Relaxed structures from a DFT study of the aqueous equilibrium [Sn(H2O)5]²⁺ + C3H2O4²⁻ ⇌ [Sn(C3H2O4)(H2O)2] + 3 H2O; ligand, in any protonation state: malonate

They can include metastable forms and fragments. Learned potentials proposed many of the starting structures.

A dissolved species (3 C, 6 H, 6 O and 1 Sn atoms, singlet), relaxed in B3LYP-D4 in a continuum of water:
16
pbc="F F F"
Sn -0.81 -1.511 0.883
O 1.112 -0.537 0.686
C 1.459 0.505 -0.006
O 2.644 0.788 -0.211
C 0.368 1.435 -0.529
C -0.816 0.811 -1.263
O -1.423 -0.201 -0.721
O -1.198 1.308 -2.326
H -0.054 1.948 0.354
H 0.825 2.195 -1.172
O 0.073 -2.75 -1.158
O -1.305 0.509 2.324
H 0.733 -2.223 -1.638
H 0.533 -3.572 -0.92
H -0.514 1.047 2.495
H -1.628 0.247 3.202

A dissolved species (3 C, 8 H, 7 O and 1 Sn atoms, singlet), relaxed in B3LYP-D4 in a continuum of water:
19
pbc="F F F"
Sn -0.717 -0.24 -2.065
O 2.208 -0.636 2.298
C 1.423 -0.069 1.516
O 1.797 0.666 0.534
C -0.089 -0.286 1.707
C -0.543 -1.537 0.96
O -0.555 -1.504 -0.339
O -0.855 -2.556 1.586
H -0.301 -0.419 2.773
H -0.646 0.578 1.322
O -0.034 1.612 -0.928
O -2.829 0.313 -0.844
O 1.754 -0.677 -1.919
H 2.034 -0.27 -1.066
H -2.674 0.534 0.09
H 0.326 2.299 -1.514
H -3.292 1.084 -1.213
H 0.733 1.324 -0.291
H 2.261 -0.216 -2.607

A dissolved species (3 C, 10 H, 8 O and 1 Sn atoms, singlet), relaxed in B3LYP-D4 in a continuum of water:
22
pbc="F F F"
Sn -0.214 -0.07 -1.8
O 2.086 -1.962 2.569
C 1.332 -1.135 2.07
O 1.819 -0.147 1.343
C -0.166 -1.171 2.298
C -1.026 -1.254 1.039
O -0.447 -1.571 -0.061
O -2.245 -1.008 1.141
H -0.409 -2.031 2.938
H -0.46 -0.26 2.843
O 0.221 1.135 -0.091
O -0.881 2.405 -2.671
O -2.586 0.198 -1.231
O 2.367 -0.957 -1.368
H 2.486 -0.744 -0.423
H -0.367 3.095 -2.222
H -2.676 -0.237 -0.341
H 0.53 2.028 -0.307
H -2.827 1.13 -1.101
H 1.116 0.444 0.823
H -0.662 2.51 -3.612
H 3.01 -0.398 -1.833

A dissolved species (3 C, 6 H, 6 O and 1 Sn atoms, singlet), relaxed in B3LYP-D4 in a continuum of water:
16
pbc="F F F"
Sn -0.108 1.792 -0.441
O 1.008 -1.015 2.613
C 0.833 -0.536 1.488
O 0.137 0.546 1.305
C 1.401 -1.253 0.268
C 2.192 -0.408 -0.727
O 1.665 0.698 -1.15
O 3.288 -0.814 -1.13
H 2.019 -2.093 0.601
H 0.536 -1.659 -0.286
O -1.247 -0.011 -1.45
O -2.617 1.399 0.533
H -2.188 0.075 -1.21
H -1.21 -0.049 -2.421
H -2.555 1.122 1.461
H -3.155 2.206 0.546

A dissolved species with 12 outer waters (3 C, 30 H, 18 O and 1 Sn atoms, singlet), relaxed in B3LYP-D4 in a continuum of water:
52
pbc="F F F"
Sn 0.46 1.633 0.518
O 1.889 -1.109 3.544
C 1.73 -0.581 2.43
O 0.926 0.412 2.261
C 2.467 -1.165 1.234
C 3.157 -0.196 0.281
O 2.505 0.843 -0.116
O 4.305 -0.463 -0.108
H 3.193 -1.905 1.586
H 1.708 -1.697 0.634
O -0.228 -0.235 -0.547
O -1.949 1.132 1.463
H -1.128 -0.115 -0.938
H 0.374 -0.684 -1.244
H -2.031 0.525 2.24
H -2.352 2.004 1.69
O -2.546 -3.135 -0.826
H -2.067 -2.824 -0.015
H -3.149 -2.409 -1.049
O -0.664 -3.407 -2.822
H -1.135 -3.318 -3.665
H -1.362 -3.299 -2.127
O 5.577 0.966 -2.131
H 5.164 0.458 -1.395
H 4.83 1.507 -2.451
O -2.915 3.679 1.49
H -3.825 3.849 1.778
H -2.961 3.627 0.503
O 1.605 0.462 -4.223
H 2.065 1.125 -3.651
H 0.773 0.888 -4.481
O 2.985 2.093 -2.508
H 2.75 3.028 -2.41
H 2.841 1.687 -1.618
O -2.927 3.299 -1.25
H -2.895 2.316 -1.294
H -2.088 3.593 -1.638
O -0.15 -0.652 5.288
H -0.069 0.235 5.672
H 0.642 -0.752 4.699
O -2.076 -0.776 3.389
H -1.419 -0.713 4.134
H -2.925 -1.002 3.797
O -1.027 -2.256 1.262
H -0.635 -1.534 0.728
H -1.442 -1.799 2.027
O 1.196 -1.454 -2.297
H 1.307 -0.832 -3.056
H 0.562 -2.154 -2.59
O -2.787 0.516 -1.014
H -3.563 -0.049 -1.149
H -2.693 0.636 -0.034

A dissolved species with 12 outer waters (3 C, 32 H, 19 O and 1 Sn atoms, singlet), relaxed in B3LYP-D4 in a continuum of water:
55
pbc="F F F"
Sn -1.451 0.316 -1.212
O -0.087 -3.024 1.173
C -0.318 -2.312 0.18
O -0.957 -1.199 0.278
C 0.13 -2.8 -1.192
C 0.86 -1.791 -2.069
O 0.313 -0.639 -2.262
O 1.933 -2.124 -2.599
H 0.752 -3.692 -1.071
H -0.787 -3.084 -1.734
O -2.747 -1.569 -2.151
O -3.42 0.267 0.804
H -3.308 -1.922 -1.413
H -3.374 -1.191 -2.816
H -2.97 0.364 1.684
H -4.054 0.998 0.747
O 0.503 1.385 0.108
H 0.912 2.121 -0.406
H 0.219 1.78 0.97
O -2.053 0.48 3.134
H -2.577 0.731 3.909
H -1.42 1.23 2.982
O -4.114 -2.278 0.089
H -5.074 -2.384 0.015
H -3.977 -1.367 0.445
O 3.729 -0.149 -3.305
H 3.094 0.581 -3.486
H 3.122 -0.902 -3.107
O 4.669 0.297 -0.78
H 4.366 0.187 -1.719
H 4.856 1.242 -0.682
O 1.509 1.527 -3.567
H 1.565 2.198 -2.854
H 1.069 0.756 -3.145
O 1.693 3.348 -1.418
H 1.232 4.2 -1.483
H 2.6 3.571 -1.152
O 1.967 1.973 4.007
H 1.835 2.032 4.965
H 2.087 0.999 3.816
O 2.211 -0.625 3.354
H 1.31 -1.013 3.471
H 2.349 -0.612 2.374
O 2.422 -0.552 0.621
H 1.735 0.118 0.404
H 3.237 -0.231 0.171
O -4.367 -0.445 -4.061
H -4.129 0.491 -4.16
H -5.309 -0.432 -3.826
O -0.331 -1.705 3.581
H -0.33 -2.194 2.723
H -0.958 -0.961 3.445
O -0.233 2.383 2.535
H -0.501 3.314 2.56
H 0.569 2.308 3.125
